Relaxed structures: Pm-3m TbZn(110) on C2/m SrBi2O4(100)

3 cells of TbZn(110) on 2 of SrBi2O4(100), with [1-11] along [001]; the film is strained by −0.1% and −1.7% in the plane and +0.8% along its normal. The learned potential PET-MAD placed the film on the substrate, for up to three pairs of terminations. DFT then relaxed up to 6 Å on each side of the interface, with the rest of the substrate held and the rest of the film rigid, and the same atoms of each slab alone.

The interface (16 Bi, 32 O, 8 Sr, 15 Tb and 15 Zn atoms), relaxed in r2SCAN+rVV10:
86
Lattice="0 6.0357 0 -8.6748 0 0 0 0 43.2" pbc="T T F"
Bi -6.505 3.102 6.938
Bi -2.168 3.102 6.938
O -8.671 3.734 7.236
O -4.334 3.734 7.236
O -6.504 5.21 7.282
O -2.167 5.21 7.282
Bi -4.338 5.894 7.364
Bi -0.001 5.894 7.364
O -6.504 2.382 8.832
O -2.166 2.382 8.832
O -4.337 5.843 9.377
O 0.001 5.843 9.377
Sr -8.674 3.428 9.996
Sr -4.336 3.428 9.996
Sr -6.505 0.557 10.518
Sr -2.167 0.557 10.518
O -6.506 4.189 11.146
O -2.169 4.189 11.146
O -4.337 1.597 11.686
O 0 1.597 11.686
Bi -6.506 4.112 13.161
Bi -2.169 4.112 13.161
O -6.506 0.244 13.314
O -2.169 0.244 13.314
O -4.337 4.797 13.307
O 0 4.797 13.307
Bi -4.337 0.891 13.6
Bi 0 0.891 13.6
Bi -4.337 3.786 16.489
Bi 0 3.786 16.489
O -6.506 4.433 16.776
O -2.169 4.433 16.776
O -4.337 5.916 16.782
O 0 5.916 16.782
Bi -6.506 0.565 16.928
Bi -2.169 0.565 16.928
O -4.337 3.08 18.403
O 0 3.08 18.403
O -6.495 0.489 18.933
O -2.184 0.532 18.96
Sr -6.515 4.084 19.547
Sr -2.129 4.164 19.635
Sr -4.408 1.196 20.01
Sr -8.615 1.235 20.096
O -4.35 4.763 20.646
O -8.572 4.936 20.69
O -6.703 2.39 21.313
O -1.457 2.541 21.697
O -2.083 5.402 22.439
O -4.043 1.082 22.482
Bi -0.201 4.32 22.6
Bi -4.346 4.939 22.68
Bi -6.346 1.364 23.129
Bi -2.048 1.37 23.377
O -8.604 0.486 23.64
O -6.316 5.421 25.107
Tb -8.255 6.033 25.772
Tb -5.474 3.748 26.06
Zn -5.217 0.724 26.198
Zn -2.63 5.089 26.331
Tb -2.517 2.095 26.482
Zn -8.376 2.963 26.503
Zn -6.799 4.958 28.605
Zn -0.963 1.115 28.683
Tb -6.814 1.956 28.746
Tb -3.956 0.062 28.776
Zn -3.969 3.159 28.796
Tb -1.023 4.192 28.769
Tb -8.262 0.054 31.277
Zn -5.37 1.06 31.277
Tb -2.478 2.066 31.277
Zn -8.262 3.071 31.277
Tb -5.37 4.077 31.277
Zn -2.478 5.083 31.277
Tb -3.922 0.053 33.777
Tb -6.814 2.065 33.777
Tb -1.031 4.077 33.777
Zn -1.028 1.062 33.87
Zn -3.92 3.074 33.87
Zn -6.811 5.086 33.87
Zn -5.369 1.06 36.227
Zn -8.261 3.072 36.227
Zn -2.478 5.084 36.227
Tb -8.261 0.056 36.34
Tb -2.478 2.068 36.34
Tb -5.369 4.08 36.34

The strained slab of Pm-3m TbZn(110) alone (15 Tb and 15 Zn atoms), relaxed in r2SCAN+rVV10:
30
Lattice="0 6.0357 0 -8.6748 0 0 0 0 24" pbc="T T F"
Tb -8.126 0.436 7.002
Tb -2.342 2.448 7.002
Tb -5.234 4.46 7.002
Zn -5.234 1.442 7.114
Zn -8.126 3.454 7.114
Zn -2.342 5.466 7.114
Zn -0.896 1.442 9.426
Zn -3.787 3.454 9.426
Zn -6.679 5.466 9.426
Tb -3.787 0.436 9.522
Tb -6.679 2.448 9.522
Tb -0.896 4.46 9.522
Tb -8.127 0.435 11.998
Zn -5.235 1.441 11.998
Tb -2.343 2.447 11.998
Zn -8.127 3.453 11.998
Tb -5.235 4.459 11.998
Zn -2.343 5.465 11.998
Tb -3.787 0.434 14.498
Tb -6.679 2.446 14.498
Tb -0.896 4.458 14.498
Zn -0.893 1.443 14.591
Zn -3.785 3.455 14.591
Zn -6.676 5.467 14.591
Zn -5.234 1.442 16.948
Zn -8.126 3.454 16.948
Zn -2.342 5.466 16.948
Tb -8.126 0.438 17.061
Tb -2.343 2.45 17.061
Tb -5.234 4.461 17.061
